Relaxed structures from a DFT study of interstitial H in amorphous In-Ga-Zn oxide (In:Ga:Zn = 10:1:1)

They can include metastable forms and reference structures, such as a clean host or a free molecule. Learned potentials proposed many of the starting structures, and made any amorphous part.

A periodic cell (Ga6HIn60O105Zn6, charge +1), relaxed in r2SCAN:
178
Lattice="13.4252 0 0 0 13.4252 0 0 0 13.4252" pbc="T T T"
O 6.287 10.306 0.016
O 5.809 0.295 0.228
In 10.416 3.285 0.186
O 11.466 12.389 0.173
O 12.385 3.91 0.33
In 0.423 2.374 0.563
O 1.838 0.384 0.71
In 9.033 6.052 0.741
O 0.757 6.255 0.669
O 9.912 1.381 0.811
O 3.1 9.238 0.841
In 2.599 7.154 1.007
O 11.014 6.857 1.138
In 3.915 13.211 1.145
In 6.149 2.25 1.261
In 12.263 10.746 1.526
O 0.909 10.998 1.465
In 7.244 12.705 1.484
O 3.827 5.505 1.6
O 4.143 1.932 1.672
In 5.837 5.965 1.73
In 3.01 3.62 1.844
O 9.405 4.244 1.78
O 10.471 9.671 1.777
In 12.819 5.234 1.876
In 11.081 0.234 2.035
In 5.527 9.869 1.976
O 12.956 1.308 2.174
O 1.003 3.679 2.253
O 5.441 11.997 2.348
O 6.233 4.008 2.532
O 7.231 1.132 2.596
O 7.897 6.34 2.648
O 9.012 12.44 2.621
In 0.9 13.068 2.643
O 5.543 7.775 2.691
In 2.296 10.006 2.751
O 2.818 12.181 2.825
O 7.433 9.691 2.876
O 2.223 7.747 3.004
In 11.053 7.874 2.963
O 12.308 12.247 2.984
In 8.16 4.312 3.405
In 9.272 10.496 3.42
O 12.614 6.54 3.513
Ga 7.551 7.955 3.51
O 12.613 9.28 3.47
O 11.909 3.865 3.687
O 4.246 9.877 3.72
O 1.727 1.151 3.919
In 0.209 2.584 3.95
In 8.54 0.652 4.056
O 10.607 0.923 4.068
O 9.433 8.357 4.133
H 12.377 9.94 4.143
O 3.511 3.388 4.332
Zn 5.264 4.097 4.255
In 3.936 7.816 4.329
In 4.168 12.021 4.405
In 0.643 7.86 4.519
O 1.642 9.675 4.707
O 8.75 2.812 4.836
Zn 10.744 2.773 4.766
O 4.687 0.65 4.943
O 4.52 5.816 4.911
Ga 3.159 1.666 4.957
O 10.341 11.313 4.99
O 0.829 4.251 5.104
O 6.897 4.624 5.249
In 11.714 12.869 5.171
In 12.442 5.251 5.299
O 7.055 7.684 5.263
O 0.236 12.338 5.302
In 2.637 4.993 5.62
O 2.296 7.099 5.693
O 8.008 13.24 5.837
O 12.673 1.435 5.853
O 8.087 10.001 6.045
O 5.447 11.511 5.951
O 13.101 7.001 6.177
O 2.753 12.185 6.218
In 6.124 9.584 6.315
Ga 7.803 3.435 6.373
O 11.138 3.976 6.418
In 5.942 6.29 6.438
In 8.896 8.145 6.428
O 4.624 8.154 6.395
In 1.098 10.711 6.369
In 6.082 0.245 6.465
O 10.5 6.864 6.454
O 2.27 1.825 6.589
In 9.121 11.609 6.698
In 0.985 0.216 6.785
O 12.735 9.637 6.865
O 6.733 2.184 7.188
Ga 11.903 8.035 7.232
O 10.931 12.445 7.466
In 12.197 2.552 7.576
O 8.583 4.546 7.587
In 2.781 7.848 7.586
O 2.732 5.062 7.724
In 3.961 11.371 7.745
O 0.138 4.093 7.901
O 7.158 7.471 7.891
In 10.478 5.411 7.954
O 10.253 9.138 7.981
O 2.384 9.866 7.97
Zn 12.067 10.98 8.103
O 0.449 12.02 8.086
O 5.714 4.921 8.183
In 1.928 3.019 8.321
O 5.306 13.004 8.258
O 5.695 10.148 8.365
O 8.398 11.932 8.662
O 0.314 1.527 8.787
O 12.194 6.995 8.787
O 10.784 1.69 8.907
O 3.795 2.377 8.934
In 5.901 2.856 9.026
In 0.505 5.662 9.087
In 7.586 5.703 9.091
O 4.154 7.322 9.206
Zn 6.576 11.771 9.207
In 9.887 13.223 9.2
O 1.489 7.485 9.342
In 3.964 5.222 9.455
O 11.021 4.259 9.624
O 9.449 6.567 9.607
In 5.979 8.449 9.576
O 3.167 12.009 9.625
In 1.33 11.066 9.747
In 4.034 0.447 9.808
In 9.708 8.736 9.943
O 12.655 10.247 9.923
O 7.642 3.77 10.138
O 5.856 1.272 10.342
In 9.53 2.862 10.28
O 2.041 4.429 10.307
In 12.45 1.399 10.472
In 13.138 8.231 10.481
O 6.47 6.476 10.72
O 7.718 9.054 10.679
O 11.348 12.973 10.739
O 8.777 0.839 10.772
In 3.048 8.073 10.893
O 4.786 4.006 10.956
In 11 5.798 11.054
O 13.172 6.033 11.106
O 4.698 9.317 11.144
O 6.317 11.826 11.15
O 11.175 7.884 11.305
O 1.495 9.407 11.27
O 2.975 1.072 11.478
Zn 3.166 2.996 11.519
O 9.988 10.289 11.641
O 0.834 12.001 11.739
O 10.9 2.224 11.759
In 12.043 11.266 11.76
In 6.936 0.589 11.891
In 6.594 4.414 11.902
Zn 7.411 7.455 12.037
O 0.198 1.402 12.135
In 7.965 10.675 12.111
Ga 5.009 10.847 12.137
Ga 1.598 0.193 12.289
In 1.286 5.261 12.31
O 2.886 6.662 12.344
O 9.682 4.905 12.406
In 10.103 0.241 12.475
O 7.101 2.652 12.893
O 3.596 11.739 12.924
O 8.303 12.593 13.006
O 12.535 9.7 13.096
In 1.831 10.519 13.055
O 2.145 3.514 13.158
In 10.663 8.682 13.221
O 8.711 7.961 13.27
O 6.918 5.828 13.399

A periodic cell (Ga6HIn60O105Zn6, charge +1), relaxed in HSE06:
178
Lattice="13.4252 0 0 0 13.4252 0 0 0 13.4252" pbc="T T T"
In 10.378 3.281 0.212
O 11.459 12.393 0.203
O 5.817 0.323 0.251
O 12.325 3.962 0.333
In 0.368 2.469 0.457
O 0.809 6.323 0.53
O 1.93 0.375 0.678
In 9.036 6.039 0.741
O 9.928 1.375 0.839
O 3.085 9.246 0.83
In 2.644 7.189 0.959
O 11.038 6.853 1.148
In 3.952 13.182 1.132
In 6.171 2.278 1.284
O 0.932 11.01 1.442
In 3.039 3.672 1.455
O 3.879 5.53 1.47
In 12.292 10.754 1.549
In 7.25 12.731 1.509
O 4.156 2.01 1.632
In 12.821 5.41 1.706
O 9.369 4.242 1.778
In 5.88 5.951 1.779
O 10.492 9.683 1.779
In 11.191 0.274 2.002
In 5.572 9.847 1.981
O 13.044 1.358 2.073
O 1.083 3.789 2.069
O 5.463 11.961 2.292
O 7.229 1.15 2.615
O 6.247 4.008 2.595
O 8.98 12.432 2.636
In 0.982 13.138 2.582
O 7.933 6.332 2.675
O 5.563 7.766 2.685
In 2.295 10.017 2.741
O 2.85 12.202 2.816
O 7.448 9.673 2.904
O 2.256 7.73 2.98
In 11.06 7.878 2.97
O 12.417 12.295 2.978
O 12.63 9.255 3.393
In 9.285 10.505 3.397
In 8.195 4.303 3.454
O 12.623 6.508 3.457
Ga 7.617 7.949 3.542
In 0.357 2.74 3.742
O 4.234 9.858 3.682
O 11.961 3.756 3.768
O 1.715 1.22 3.934
In 8.59 0.678 4.024
O 10.645 0.887 3.981
O 9.464 8.387 4.124
H 12.477 9.885 4.109
Zn 5.271 3.999 4.319
In 3.971 7.803 4.297
In 4.179 11.964 4.422
In 0.682 7.827 4.476
O 1.516 9.709 4.644
Zn 10.893 2.631 4.937
O 8.837 2.815 4.874
O 3.655 3.28 4.916
O 4.568 5.822 4.853
O 4.613 0.575 5.011
O 0.931 4.314 5.006
O 10.299 11.346 4.989
In 11.684 12.853 5.124
Ga 3.068 1.556 5.164
O 6.945 4.608 5.267
In 12.501 5.198 5.261
O 7.111 7.697 5.29
O 0.188 12.453 5.463
In 2.71 5.024 5.651
O 2.334 7.129 5.688
O 8.03 13.318 5.812
O 5.585 11.521 5.878
O 12.27 1.409 6.141
O 13.093 6.983 6.09
O 8.11 10.01 6.148
O 2.845 11.934 6.113
In 6.14 9.601 6.305
In 6.094 0.23 6.443
Ga 7.841 3.416 6.393
In 5.986 6.286 6.399
O 4.665 8.154 6.36
In 1.088 10.761 6.355
O 11.155 4.099 6.468
O 10.485 6.943 6.472
In 8.9 8.191 6.522
In 9.079 11.689 6.691
O 2.095 1.595 6.752
O 12.748 9.628 6.845
In 0.526 0.309 7.071
O 6.745 2.178 7.204
Ga 11.943 8.021 7.185
O 8.59 4.545 7.614
In 2.817 7.894 7.56
O 10.869 12.364 7.579
O 2.7 5.09 7.735
In 3.944 11.338 7.736
In 12.027 2.713 7.785
O 0.162 4.085 7.87
O 7.174 7.456 7.911
In 10.452 5.485 7.953
O 2.346 9.857 7.991
O 10.293 9.152 8.077
Zn 11.984 10.865 8.139
O 5.72 4.927 8.157
O 0.393 11.967 8.163
O 5.257 12.993 8.213
In 1.91 3.016 8.283
O 5.668 10.136 8.351
O 8.299 12.027 8.628
O 12.226 6.979 8.735
O 0.175 1.583 8.893
O 3.763 2.402 8.945
O 10.674 1.664 9.004
In 5.893 2.851 9.019
In 0.55 5.685 9.003
In 7.581 5.688 9.1
O 4.167 7.337 9.173
Zn 6.514 11.778 9.212
O 1.5 7.498 9.328
In 9.828 13.192 9.254
In 3.983 5.249 9.404
O 11.005 4.23 9.581
O 9.456 6.549 9.626
In 5.999 8.445 9.56
O 3.142 12 9.592
In 4.001 0.433 9.743
In 1.324 11.034 9.765
In 9.716 8.711 9.996
O 12.644 10.207 9.977
O 7.624 3.764 10.155
O 2.058 4.466 10.247
O 5.816 1.251 10.32
In 9.486 2.855 10.335
In 13.132 8.203 10.448
In 12.36 1.346 10.553
O 6.483 6.466 10.726
O 7.72 9.038 10.693
In 3.055 8.104 10.842
O 11.277 12.94 10.806
O 8.736 0.826 10.854
O 4.793 4.027 10.896
In 11.015 5.763 11.038
O 13.175 6.012 11.032
O 4.708 9.311 11.101
O 6.316 11.809 11.168
Zn 3.153 2.974 11.325
O 11.192 7.846 11.323
O 1.5 9.4 11.278
O 2.92 1.06 11.387
O 9.97 10.262 11.679
O 0.833 11.993 11.746
O 10.86 2.223 11.801
In 12.039 11.249 11.786
In 6.881 0.592 11.891
In 6.557 4.441 11.899
Zn 7.383 7.468 12.07
In 7.952 10.665 12.123
Ga 5.02 10.803 12.138
O 0.166 1.355 12.162
In 1.358 5.34 12.175
Ga 1.604 0.186 12.283
O 2.952 6.694 12.288
O 9.706 4.898 12.406
In 10.043 0.209 12.528
O 7.038 2.679 12.889
O 3.623 11.714 12.91
O 2.1 3.525 12.967
In 1.847 10.527 13.047
O 8.264 12.564 13.037
O 12.512 9.71 13.127
In 10.666 8.687 13.228
O 8.745 7.919 13.274
O 6.917 5.821 13.418
O 6.285 10.191 13.413

A periodic cell (Ga6In60O105Zn6), relaxed in r2SCAN:
177
Lattice="13.4252 0 0 0 13.4252 0 0 0 13.4252" pbc="T T T"
O 6.282 10.28 0.015
O 5.807 0.313 0.23
In 10.405 3.282 0.201
O 11.448 12.426 0.159
O 12.376 3.914 0.322
In 0.421 2.385 0.55
O 1.863 0.419 0.695
O 0.764 6.243 0.664
O 9.884 1.387 0.823
In 9.04 6.069 0.756
O 3.06 9.239 0.828
In 2.597 7.155 1.005
O 11.011 6.865 1.132
In 3.925 13.209 1.156
In 6.152 2.261 1.271
O 0.954 11.087 1.44
In 7.247 12.721 1.482
O 3.835 5.498 1.579
O 4.148 1.939 1.686
In 5.839 5.976 1.748
In 12.363 10.591 1.691
In 3.006 3.622 1.841
O 9.404 4.253 1.79
O 10.438 9.702 1.763
In 12.808 5.238 1.862
In 11.083 0.193 1.995
In 5.543 9.874 1.994
O 12.951 1.304 2.137
O 0.999 3.681 2.249
O 5.455 11.999 2.334
O 6.239 4.015 2.546
O 7.227 1.139 2.609
O 9.01 12.442 2.606
In 0.908 13.082 2.59
O 7.897 6.341 2.662
O 5.542 7.784 2.699
In 2.261 10.002 2.745
O 2.829 12.199 2.827
O 7.437 9.695 2.907
O 2.249 7.734 2.998
In 11.134 7.908 2.964
O 12.324 12.253 2.977
O 12.804 9.116 3.156
In 8.169 4.312 3.419
In 9.295 10.495 3.405
O 12.584 6.438 3.538
Ga 7.588 7.96 3.525
O 11.9 3.808 3.705
O 4.237 9.891 3.702
O 1.718 1.153 3.902
In 0.194 2.57 3.937
In 8.553 0.635 4.05
O 10.613 0.902 4.045
O 9.465 8.36 4.132
O 3.508 3.394 4.333
Zn 5.263 4.103 4.265
In 3.913 7.836 4.336
In 0.588 7.908 4.447
In 4.129 12.009 4.429
O 1.711 9.662 4.735
Zn 10.748 2.732 4.789
O 4.665 0.647 4.94
Ga 3.141 1.67 4.949
O 8.752 2.806 4.851
O 4.518 5.826 4.912
O 10.267 11.373 4.993
O 0.828 4.203 5.138
In 11.732 12.822 5.107
O 6.899 4.627 5.26
In 12.449 5.228 5.308
O 7.068 7.691 5.273
O 0.248 12.337 5.318
In 2.622 5.012 5.601
O 2.263 7.103 5.677
O 7.983 13.267 5.841
O 12.655 1.419 5.855
O 5.441 11.51 5.951
O 13.083 7.023 6.137
O 8.082 10.007 6.096
O 2.742 12.176 6.231
In 6.119 9.585 6.318
Ga 7.802 3.433 6.382
O 11.132 3.974 6.437
In 5.938 6.3 6.438
O 4.615 8.16 6.394
In 8.909 8.16 6.434
In 1.071 10.695 6.364
In 6.058 0.255 6.461
O 10.486 6.857 6.476
O 2.268 1.805 6.591
In 9.094 11.646 6.71
In 0.966 0.21 6.802
O 12.756 9.625 6.956
O 6.713 2.194 7.191
Ga 11.907 8.023 7.231
O 10.912 12.432 7.5
In 12.192 2.539 7.573
O 8.582 4.534 7.606
In 2.751 7.848 7.568
O 2.728 5.059 7.712
In 3.945 11.361 7.75
O 0.125 4.088 7.919
O 7.144 7.469 7.902
In 10.478 5.409 7.973
O 10.252 9.129 8.002
O 2.373 9.861 7.98
Zn 12.047 10.982 8.141
O 0.438 12.018 8.097
O 5.711 4.927 8.186
In 1.924 3.023 8.297
O 5.287 13.004 8.251
O 5.682 10.149 8.37
O 8.369 11.963 8.673
O 0.315 1.521 8.781
O 12.188 6.978 8.788
O 10.781 1.697 8.918
O 3.788 2.39 8.935
In 5.899 2.867 9.035
In 0.493 5.656 9.105
In 7.582 5.708 9.098
O 4.141 7.325 9.193
Zn 6.554 11.775 9.214
In 9.886 13.223 9.217
O 1.476 7.482 9.341
In 3.955 5.226 9.445
O 9.441 6.57 9.629
In 5.971 8.448 9.577
O 3.156 12.013 9.63
O 11.017 4.268 9.65
In 1.315 11.07 9.75
In 4.027 0.451 9.794
In 9.706 8.742 9.962
O 12.641 10.261 9.965
O 7.638 3.777 10.15
O 5.857 1.267 10.33
In 9.531 2.871 10.296
O 2.041 4.439 10.306
In 12.445 1.391 10.471
In 13.127 8.241 10.478
O 6.462 6.48 10.729
O 7.709 9.059 10.68
O 11.353 12.971 10.738
O 8.773 0.852 10.781
O 4.788 4.012 10.948
In 3.038 8.076 10.881
In 10.992 5.807 11.079
O 13.167 6.038 11.117
O 4.689 9.316 11.141
O 6.308 11.825 11.158
O 11.176 7.892 11.321
O 1.491 9.412 11.26
O 2.991 1.08 11.471
Zn 3.167 3.002 11.509
O 9.983 10.293 11.653
O 0.842 12.018 11.737
O 10.904 2.227 11.769
In 12.046 11.287 11.824
In 6.927 0.594 11.891
In 6.589 4.431 11.911
Zn 7.408 7.462 12.044
O 0.22 1.423 12.114
In 7.961 10.674 12.122
Ga 5.006 10.84 12.144
Ga 1.613 0.206 12.282
In 1.293 5.265 12.306
O 2.89 6.666 12.337
O 9.67 4.902 12.418
In 10.095 0.25 12.478
O 7.088 2.663 12.894
O 3.601 11.744 12.924
In 1.826 10.528 13.043
O 8.286 12.599 13
O 12.552 9.715 13.137
O 2.151 3.517 13.152
In 10.671 8.708 13.243
O 8.715 7.969 13.266
O 6.918 5.839 13.412

A periodic cell (Ga6In60O105Zn6), relaxed in HSE06:
177
Lattice="13.4252 0 0 0 13.4252 0 0 0 13.4252" pbc="T T T"
O 6.928 5.83 0.014
O 6.281 10.184 0.005
In 10.378 3.287 0.236
O 11.431 12.452 0.166
O 5.803 0.333 0.254
O 12.325 3.973 0.303
In 0.36 2.471 0.425
O 0.867 6.329 0.509
O 1.953 0.423 0.655
In 9.045 6.06 0.755
O 2.993 9.252 0.803
O 9.899 1.392 0.858
In 2.718 7.181 0.966
O 11.053 6.857 1.106
In 3.955 13.164 1.143
In 6.163 2.282 1.296
In 3.029 3.63 1.434
O 3.898 5.46 1.406
O 0.98 11.129 1.428
In 7.241 12.741 1.503
In 12.849 5.44 1.641
O 4.16 1.989 1.675
In 12.406 10.607 1.703
O 9.379 4.27 1.799
In 5.876 5.958 1.8
O 10.481 9.721 1.77
In 11.194 0.239 1.958
O 13.04 1.345 2.028
O 1.075 3.776 2.045
In 5.612 9.815 2.027
O 5.489 11.93 2.283
O 5.289 7.765 2.503
In 0.993 13.14 2.525
O 7.235 1.157 2.618
O 6.26 4.006 2.605
O 8.948 12.401 2.632
O 7.902 6.336 2.71
In 2.271 10.008 2.729
O 2.873 12.222 2.815
In 11.202 7.903 2.932
O 2.269 7.702 2.966
O 12.877 9.056 3.046
O 7.463 9.565 2.982
O 12.422 12.293 2.963
In 9.306 10.487 3.394
In 8.204 4.281 3.471
O 12.609 6.367 3.452
In 0.348 2.712 3.708
Ga 7.862 7.907 3.671
O 4.23 9.876 3.697
O 11.944 3.656 3.806
O 10.643 0.846 3.949
O 1.717 1.21 3.907
In 8.595 0.644 4.019
O 9.619 8.389 4.123
Zn 5.274 3.987 4.321
In 3.946 7.808 4.275
In 0.642 7.871 4.374
In 4.143 11.955 4.446
O 1.591 9.697 4.674
O 4.584 5.822 4.83
O 8.849 2.799 4.901
O 3.664 3.274 4.936
O 4.6 0.572 5.019
Zn 10.891 2.556 4.974
O 0.944 4.24 5.027
O 10.241 11.38 4.999
In 11.699 12.794 5.048
Ga 3.052 1.551 5.154
In 12.519 5.14 5.232
O 6.949 4.588 5.274
O 7.197 7.656 5.351
O 0.189 12.46 5.464
In 2.707 5.037 5.618
O 2.319 7.126 5.667
O 8.007 13.325 5.811
O 5.567 11.527 5.888
O 13.102 6.962 6.007
O 8.098 10.013 6.137
O 2.815 11.945 6.128
O 12.221 1.392 6.164
O 4.685 8.138 6.337
In 6.128 9.609 6.285
In 1.05 10.75 6.344
Ga 7.853 3.415 6.414
In 5.994 6.278 6.391
In 6.082 0.239 6.451
O 11.154 4.131 6.495
O 10.466 7.023 6.562
O 2.071 1.573 6.738
In 9.055 11.701 6.711
In 8.878 8.254 6.768
O 12.733 9.612 6.922
In 0.485 0.301 7.081
Ga 12.027 7.966 7.128
O 6.747 2.186 7.228
In 2.808 7.896 7.529
O 8.589 4.571 7.627
O 10.836 12.357 7.619
O 2.715 5.075 7.711
In 3.92 11.333 7.735
In 12.018 2.722 7.79
O 0.16 4.09 7.884
In 10.46 5.504 7.979
O 7.163 7.482 7.972
O 2.335 9.849 7.98
In 1.918 3.024 8.228
O 5.73 4.95 8.154
O 10.164 9.303 8.2
Zn 11.902 10.832 8.19
O 0.358 11.953 8.156
O 5.225 12.997 8.207
O 5.655 10.14 8.347
O 8.231 12.115 8.611
O 12.242 6.99 8.724
O 0.16 1.583 8.884
O 3.753 2.41 8.935
O 10.655 1.693 9.013
In 5.888 2.864 9.036
In 0.55 5.678 9.029
In 7.582 5.701 9.129
O 4.162 7.354 9.155
Zn 6.477 11.787 9.225
O 1.499 7.495 9.312
In 9.801 13.215 9.257
In 3.983 5.269 9.388
O 11.007 4.255 9.613
In 5.984 8.466 9.582
O 3.113 12.004 9.586
In 3.983 0.435 9.723
O 9.455 6.574 9.655
In 1.29 11.044 9.755
O 12.613 10.223 10.017
In 9.699 8.739 10.094
O 7.62 3.779 10.172
O 2.071 4.493 10.24
O 5.802 1.247 10.311
In 9.488 2.882 10.361
In 13.125 8.219 10.44
In 12.346 1.335 10.545
O 7.685 9.051 10.744
O 6.472 6.471 10.752
In 3.041 8.115 10.824
O 11.259 12.943 10.789
O 8.721 0.858 10.864
O 4.802 4.028 10.867
O 13.183 6.026 11.043
In 11.018 5.776 11.079
O 4.69 9.324 11.109
O 1.484 9.407 11.249
O 6.296 11.812 11.182
Zn 3.151 2.98 11.292
O 2.927 1.068 11.37
O 11.205 7.856 11.356
O 9.956 10.272 11.734
O 0.83 12.011 11.735
O 10.864 2.229 11.814
In 12.033 11.288 11.844
In 6.861 0.602 11.892
In 6.542 4.464 11.913
O 0.177 1.361 12.13
Zn 7.355 7.484 12.111
In 1.399 5.357 12.164
In 7.936 10.678 12.158
Ga 5.008 10.803 12.162
Ga 1.616 0.195 12.27
O 3 6.7 12.267
O 9.696 4.891 12.419
In 10.026 0.238 12.526
O 7.003 2.693 12.891
O 2.102 3.517 12.938
O 3.608 11.72 12.91
In 1.809 10.53 13.029
O 8.241 12.59 13.031
O 12.545 9.747 13.158
O 8.758 7.928 13.277
In 10.684 8.721 13.262

A periodic cell (Ga6HIn60O105Zn6, charge +1), relaxed in r2SCAN:
178
Lattice="13.4252 0 0 0 13.4252 0 0 0 13.4252" pbc="T T T"
O 6.903 5.811 0.017
In 10.348 3.261 0.248
O 11.442 12.403 0.199
O 5.819 0.324 0.27
O 12.301 3.99 0.279
In 0.343 2.483 0.45
O 0.824 6.36 0.476
O 1.924 0.45 0.656
In 9.023 6.041 0.76
O 3.216 9.307 0.814
O 9.85 1.359 0.877
In 2.676 7.227 0.915
O 11.026 6.842 1.13
In 3.941 13.235 1.131
In 6.198 2.276 1.309
O 0.989 11.089 1.425
In 3.018 3.666 1.456
O 3.862 5.525 1.465
In 7.261 12.706 1.517
In 12.809 5.464 1.643
O 4.164 2.015 1.671
In 12.384 10.585 1.697
O 9.349 4.232 1.804
In 5.865 5.908 1.818
O 10.444 9.698 1.772
In 5.505 9.804 1.918
In 11.147 0.2 1.983
O 13.004 1.348 2.055
O 1.047 3.809 2.054
O 5.465 11.96 2.321
In 0.979 13.153 2.54
O 9.012 12.429 2.633
O 7.174 1.103 2.675
O 6.239 3.971 2.655
O 7.909 6.316 2.689
O 5.538 7.752 2.673
In 2.286 10.045 2.756
O 2.87 12.251 2.821
O 2.26 7.801 2.898
O 7.402 9.678 2.876
In 11.114 7.902 2.983
O 12.44 12.274 2.972
O 12.786 9.092 3.137
In 9.259 10.478 3.397
In 8.21 4.301 3.504
O 12.596 6.403 3.474
Ga 7.595 7.954 3.516
In 0.293 2.717 3.708
O 4.251 9.87 3.683
O 11.895 3.691 3.802
O 1.737 1.26 3.892
In 8.602 0.669 4.042
O 10.665 0.845 3.988
O 9.448 8.363 4.114
In 3.949 7.796 4.265
In 4.359 11.986 4.272
Zn 5.256 3.957 4.368
In 0.619 7.908 4.379
O 1.604 9.747 4.699
O 4.562 5.791 4.812
O 8.851 2.779 4.917
O 4.574 0.561 5.043
Zn 10.894 2.567 5.009
O 0.928 4.218 5.038
O 10.281 11.294 5.002
In 11.707 12.739 5.02
Ga 3.025 1.577 5.181
O 3.696 3.273 5.156
In 12.505 5.174 5.242
O 6.951 4.587 5.303
O 7.09 7.691 5.269
O 2.302 7.156 5.537
O 0.215 12.483 5.483
In 2.664 5.064 5.648
O 7.992 13.258 5.803
O 5.472 11.469 5.939
O 13.165 6.957 6.084
O 8.087 10.03 6.061
O 2.827 12.001 6.144
O 12.171 1.44 6.216
In 6.135 9.543 6.275
Ga 7.858 3.395 6.426
In 5.967 6.271 6.39
O 10.502 6.962 6.447
O 4.643 8.107 6.359
In 0.989 10.721 6.377
H 2.641 12.93 6.361
In 6.084 0.232 6.472
O 11.15 4.149 6.502
In 8.918 8.22 6.47
In 9.095 11.662 6.709
O 2.081 1.335 6.802
O 12.703 9.602 6.898
Ga 11.995 7.958 7.143
In 0.273 0.293 7.166
O 6.764 2.152 7.236
In 2.782 7.794 7.512
O 10.892 12.344 7.612
O 8.607 4.52 7.651
O 2.659 5.501 7.726
O 0.257 4.032 7.838
In 3.984 11.226 7.772
In 11.98 2.796 7.858
O 7.187 7.448 7.897
O 2.365 9.819 7.895
In 10.454 5.533 7.979
O 10.234 9.209 8.095
O 5.692 4.922 8.154
Zn 11.867 10.767 8.214
O 0.353 11.905 8.173
O 5.24 12.951 8.222
In 1.862 2.836 8.347
O 5.73 10.108 8.348
O 8.286 12.005 8.627
O 12.21 6.928 8.71
O 0.145 1.562 8.942
O 3.775 2.382 8.855
In 0.602 5.698 8.937
O 10.66 1.652 9.035
In 5.885 2.861 9.032
In 7.574 5.688 9.1
O 4.183 7.376 9.191
Zn 6.522 11.754 9.225
In 9.817 13.17 9.268
In 3.97 5.284 9.405
O 1.463 7.556 9.37
O 11.032 4.199 9.582
In 6.012 8.43 9.575
O 3.133 11.943 9.591
In 3.991 0.399 9.721
O 9.456 6.535 9.661
In 1.285 11.016 9.787
In 9.718 8.706 10.021
O 12.614 10.18 10.02
O 7.6 3.764 10.162
O 2.076 4.417 10.189
O 5.775 1.258 10.336
In 9.458 2.856 10.358
In 13.126 8.18 10.506
In 12.306 1.333 10.59
O 6.474 6.455 10.742
O 7.713 9.026 10.718
O 8.712 0.815 10.85
In 3.061 8.138 10.83
O 11.266 12.912 10.813
O 4.789 4.009 10.877
O 13.186 5.969 10.999
In 11.03 5.72 11.081
O 4.709 9.363 11.097
O 6.318 11.838 11.161
O 2.864 1.082 11.31
Zn 3.171 2.977 11.332
O 1.503 9.417 11.314
O 11.189 7.812 11.357
O 9.98 10.249 11.696
O 0.822 12.011 11.744
O 10.823 2.213 11.839
In 6.867 0.574 11.891
In 6.551 4.437 11.917
In 12.042 11.25 11.859
In 1.377 5.333 12.145
Zn 7.393 7.441 12.079
In 7.956 10.643 12.144
Ga 5.009 10.853 12.128
O 0.151 1.369 12.158
Ga 1.589 0.204 12.267
O 2.997 6.678 12.253
O 9.654 4.866 12.403
In 10.022 0.199 12.542
O 7.06 2.667 12.897
O 2.11 3.518 12.949
O 3.62 11.805 12.877
In 1.885 10.56 13.048
O 8.251 12.547 13.043
O 12.546 9.687 13.165
O 8.712 7.939 13.299
In 10.664 8.693 13.26
O 6.268 10.256 13.415
